Relaxed structures: Pm-3n V3Sb(100) on Fm-3m Au(110)

3 cells of V3Sb(100) on 6 of Au(110), with [010] along [1-1-2]; the film is strained by +2.8% and −3.1% in the plane and +0.4% along its normal. The learned potential PET-MAD placed the film on the substrate, for up to three pairs of terminations. DFT then relaxed up to 6 Å on each side of the interface, with the rest of the substrate held and the rest of the film rigid, and the same atoms of each slab alone.

The interface (48 Au, 15 Sb and 45 V atoms), relaxed in r2SCAN+rVV10:
108
Lattice="2.9074 4.1116 0 -11.6294 8.2232 0 0 0 35.84" pbc="T T F"
Au -1.448 2.052 6.609
Au -7.262 6.164 6.609
Au -4.355 6.164 6.609
Au -1.447 6.164 6.609
Au -10.17 10.275 6.609
Au -7.262 10.275 6.609
Au -5.81 4.108 7.867
Au -2.903 4.108 7.867
Au 0.005 4.108 7.867
Au -11.625 8.22 7.867
Au -8.717 8.22 7.867
Au -5.81 8.22 7.867
Au -1.45 2.054 9.451
Au -7.264 6.166 9.451
Au -4.357 6.166 9.451
Au -1.45 6.166 9.451
Au -10.172 10.278 9.451
Au -7.264 10.278 9.451
Au 0.002 0.001 10.866
Au -5.813 4.112 10.866
Au -2.906 4.112 10.866
Au 0.002 4.112 10.866
Au -8.72 8.224 10.866
Au -5.813 8.224 10.866
Au -7.296 6.162 12.263
Au -4.348 6.161 12.301
Au -1.428 6.152 12.269
Au -7.319 10.277 12.314
Au -1.438 2.055 12.351
Au 1.431 2.1 12.37
Au -5.872 4.175 13.741
Au -8.806 8.206 13.698
Au -0.002 0.055 13.845
Au -2.841 4.082 13.766
Au -5.857 8.155 13.758
Au 0.014 4.133 13.893
Au -1.571 6.321 15.043
Au -7.402 6.13 15.092
Au -4.264 6.083 15.162
Au -7.338 10.129 15.197
Au -1.381 2.025 15.382
Au 1.467 2.212 15.381
Au -8.72 8.026 16.548
Au -3.07 3.709 16.825
Au -5.707 7.834 16.751
Au -11.39 8.29 16.802
Au -5.935 4.715 16.872
Au -0.487 4.701 16.869
V 1.107 2.958 17.942
V -3.496 6.312 17.872
V -7.268 9.68 17.878
Sb -0.747 1.35 19.165
V -1.835 3.826 19.207
Sb -4.583 4.062 19.215
V -0.485 5.799 19.227
V -5.662 6.525 19.16
Sb -8.313 6.95 19.176
V -4.428 8.52 19.199
V -9.631 9.305 19.183
V -8.212 11.278 19.337
V 0.74 3.405 20.29
V -3.105 6.132 20.262
V -6.926 9.004 20.264
V 0.268 0.665 21.629
V -3.584 3.418 21.642
V -5.547 4.79 21.64
V -9.429 7.504 21.64
Sb -5.054 7.517 21.635
V -1.658 2.058 21.654
Sb -1.173 4.793 21.659
V -7.485 6.144 21.661
Sb -8.948 10.238 21.671
V 0.768 3.415 22.897
V -3.124 6.162 22.894
V -6.983 8.905 22.891
Sb -0.689 1.359 24.087
V -1.887 3.777 24.088
Sb -4.566 4.1 24.087
V -0.461 5.796 24.09
V -5.763 6.518 24.088
Sb -8.442 6.841 24.087
V -4.338 8.537 24.09
V -9.64 9.259 24.088
V -8.214 11.278 24.09
V 0.767 3.413 25.274
V -3.109 6.154 25.274
V -6.986 8.895 25.274
Sb -1.172 4.783 26.455
Sb -5.048 7.524 26.455
Sb -8.925 10.265 26.455
V 0.289 0.665 26.599
V -1.665 2.048 26.602
V -3.587 3.406 26.599
V -5.542 4.789 26.602
V -7.464 6.147 26.599
V -9.418 7.53 26.602
V 0.767 3.416 27.866
V -3.109 6.157 27.866
V -6.986 8.898 27.866
V -1.874 3.786 28.774
V -0.468 5.78 28.776
V -5.75 6.527 28.774
V -4.345 8.521 28.776
V -9.627 9.269 28.774
V -8.221 11.262 28.776
Sb -0.685 1.357 29.195
Sb -4.562 4.099 29.195
Sb -8.438 6.84 29.195

The strained slab of Pm-3n V3Sb(100) alone (15 Sb and 45 V atoms), relaxed in r2SCAN+rVV10:
60
Lattice="2.9074 4.1116 0 -11.6294 8.2232 0 0 0 25.6" pbc="T T F"
V 0.976 3.254 7.245
V -3.406 6.358 7.238
V -7.038 8.924 7.258
Sb -0.725 1.373 8.141
Sb -4.558 4.089 8.132
Sb -8.457 6.843 8.18
V -1.857 3.837 8.407
V -0.519 5.735 8.406
V -5.747 6.562 8.391
V -4.38 8.493 8.391
V -9.628 9.307 8.389
V -8.264 11.234 8.388
V 0.74 3.421 9.425
V -3.123 6.157 9.419
V -7.007 8.901 9.43
V 0.26 0.679 10.712
V -1.671 2.044 10.708
V -3.62 3.423 10.706
V -5.548 4.787 10.707
V -7.492 6.161 10.733
V -9.426 7.528 10.731
Sb -1.191 4.789 10.818
Sb -5.063 7.527 10.805
Sb -8.947 10.274 10.805
V -7.007 8.899 12.048
V 0.751 3.413 12.052
V -3.135 6.162 12.051
Sb -0.708 1.361 13.209
V -1.905 3.779 13.209
Sb -4.584 4.102 13.209
V -0.48 5.798 13.211
V -5.782 6.52 13.209
Sb -8.461 6.843 13.209
V -4.356 8.539 13.211
V -9.658 9.261 13.209
V -8.233 11.28 13.211
V 0.749 3.415 14.395
V -3.128 6.156 14.395
V -7.004 8.897 14.395
Sb -1.19 4.785 15.576
Sb -5.067 7.526 15.576
Sb -8.943 10.267 15.576
V 0.271 0.667 15.72
V -1.684 2.05 15.723
V -3.606 3.408 15.72
V -5.561 4.792 15.723
V -7.482 6.149 15.72
V -9.437 7.533 15.723
V 0.749 3.418 16.988
V -3.128 6.159 16.988
V -7.004 8.9 16.988
V -1.892 3.789 17.895
V -0.487 5.782 17.897
V -5.769 6.53 17.895
V -4.363 8.523 17.897
V -9.645 9.271 17.895
V -8.24 11.264 17.897
Sb -0.704 1.36 18.317
Sb -4.58 4.101 18.317
Sb -8.457 6.842 18.317

The interface (48 Au, 15 Sb and 45 V atoms), relaxed in r2SCAN+rVV10:
108
Lattice="2.9074 4.1116 0 -11.6294 8.2232 0 0 0 38.4" pbc="T T F"
Au -1.448 2.052 7.678
Au -7.262 6.164 7.678
Au -4.355 6.164 7.678
Au -1.447 6.164 7.678
Au -10.17 10.275 7.678
Au -7.262 10.275 7.678
Au -5.81 4.108 8.936
Au -2.903 4.108 8.936
Au 0.005 4.108 8.936
Au -11.625 8.22 8.936
Au -8.717 8.22 8.936
Au -5.81 8.22 8.936
Au -1.45 2.054 10.52
Au -7.264 6.166 10.52
Au -4.357 6.166 10.52
Au -1.45 6.166 10.52
Au -10.172 10.278 10.52
Au -7.264 10.278 10.52
Au 0.002 0.001 11.935
Au -5.813 4.112 11.935
Au -2.906 4.112 11.935
Au 0.002 4.112 11.935
Au -8.72 8.224 11.935
Au -5.813 8.224 11.935
Au -1.437 2.077 13.399
Au 1.453 2.105 13.386
Au -7.274 6.116 13.386
Au -4.375 6.148 13.393
Au -1.449 6.17 13.38
Au -7.271 10.277 13.372
Au 0.049 0.099 14.818
Au -2.898 4.116 14.786
Au -5.877 8.111 14.817
Au -8.728 8.218 14.773
Au -0.003 4.162 14.899
Au -2.902 8.179 14.885
Au -7.276 10.267 16.247
Au 1.557 2.3 16.284
Au -7.39 5.895 16.288
Au -4.317 6.16 16.336
Au -1.446 6.181 16.305
Au -1.488 2.063 16.358
Au 0.204 0.348 17.646
Au -2.895 4.125 17.587
Au -6.03 7.832 17.647
Au -8.727 8.208 17.588
Au 0.006 3.975 18.048
Au -5.802 4.229 18.023
Sb -1.462 6.136 19.783
V -0.079 1.89 19.885
V -1.971 3.357 19.914
V -3.857 4.794 19.924
V -5.74 6.276 19.886
V -7.678 7.625 19.942
V -9.775 8.763 19.945
Sb -5.256 9.075 19.857
Sb -9.282 11.422 19.856
V 0.474 4.747 20.996
V -3.393 7.522 20.998
V -7.273 10.244 21.115
Sb -0.985 2.692 22.308
V -3.664 3.024 22.285
V -2.161 5.134 22.283
Sb -4.842 5.467 22.311
V -6.016 7.909 22.268
Sb -8.729 8.19 22.343
V -11.44 8.474 22.269
V -7.501 5.802 22.355
V -9.954 10.581 22.352
V 0.471 4.752 23.45
V -3.389 7.516 23.451
V -7.274 10.246 23.476
V 0.004 2.016 24.743
V -1.954 3.399 24.745
V -3.872 4.757 24.743
V -5.83 6.14 24.745
Sb -1.459 6.134 24.745
V -7.749 7.498 24.743
V -9.707 8.882 24.745
Sb -5.335 8.875 24.745
Sb -9.212 11.616 24.745
V 0.48 4.765 25.987
V -3.396 7.506 25.987
V -7.273 10.247 25.987
Sb -0.975 2.71 27.15
V -3.659 3.029 27.199
V -2.168 5.135 27.198
Sb -4.851 5.451 27.15
V -7.536 5.77 27.199
V -6.045 7.876 27.198
Sb -8.728 8.193 27.15
V -11.412 8.511 27.199
V -9.921 10.617 27.198
V 0.479 4.768 28.463
V -3.397 7.509 28.463
V -7.274 10.25 28.463
V -0.129 2.109 29.631
V -1.822 3.307 29.637
V -4.005 4.85 29.631
V -5.698 6.048 29.637
V -7.882 7.591 29.631
V -9.575 8.789 29.637
Sb -1.461 6.135 29.735
Sb -5.338 8.876 29.735
Sb -9.214 11.617 29.735
V 0.489 4.785 30.709
V -3.388 7.526 30.709
V -7.264 10.267 30.709

The strained slab of Pm-3n V3Sb(100) alone (15 Sb and 45 V atoms), relaxed in r2SCAN+rVV10:
60
Lattice="2.9074 4.1116 0 -11.6294 8.2232 0 0 0 25.6" pbc="T T F"
Sb -1.465 6.123 7.21
Sb -5.341 8.864 7.215
Sb -9.219 11.605 7.215
V 0.141 1.902 7.705
V -2.103 3.491 7.703
V -3.735 4.643 7.703
V -5.98 6.232 7.705
V -7.615 7.387 7.703
V -9.852 8.971 7.704
V 0.472 4.754 8.703
V -3.401 7.493 8.703
V -7.28 10.234 8.701
V -3.677 2.996 9.874
V -2.161 5.139 9.874
V -7.552 5.738 9.875
V -6.039 7.879 9.875
V -11.429 8.479 9.875
V -9.915 10.62 9.875
Sb -0.981 2.698 9.983
Sb -4.857 5.438 9.983
Sb -8.734 8.179 9.984
V 0.475 4.752 11.08
V -3.403 7.494 11.08
V -7.279 10.234 11.078
V -0.001 2.005 12.371
V -1.959 3.388 12.374
V -3.877 4.746 12.371
V -5.836 6.129 12.374
Sb -1.464 6.122 12.374
V -7.754 7.487 12.371
V -9.712 8.87 12.374
Sb -5.341 8.863 12.374
Sb -9.217 11.604 12.374
V 0.475 4.754 13.616
V -3.402 7.495 13.616
V -7.278 10.236 13.616
Sb -0.98 2.699 14.779
V -3.665 3.017 14.827
V -2.173 5.124 14.826
Sb -4.857 5.44 14.779
V -7.541 5.758 14.827
V -6.05 7.865 14.826
Sb -8.733 8.181 14.779
V -11.418 8.499 14.827
V -9.926 10.606 14.826
V 0.474 4.757 16.091
V -3.403 7.498 16.091
V -7.279 10.239 16.091
V -0.134 2.098 17.26
V -1.827 3.296 17.265
V -4.01 4.839 17.26
V -5.704 6.037 17.265
V -7.887 7.58 17.26
V -9.58 8.778 17.265
Sb -1.467 6.123 17.363
Sb -5.343 8.864 17.363
Sb -9.22 11.605 17.363
V 0.483 4.773 18.337
V -3.393 7.515 18.337
V -7.27 10.255 18.337
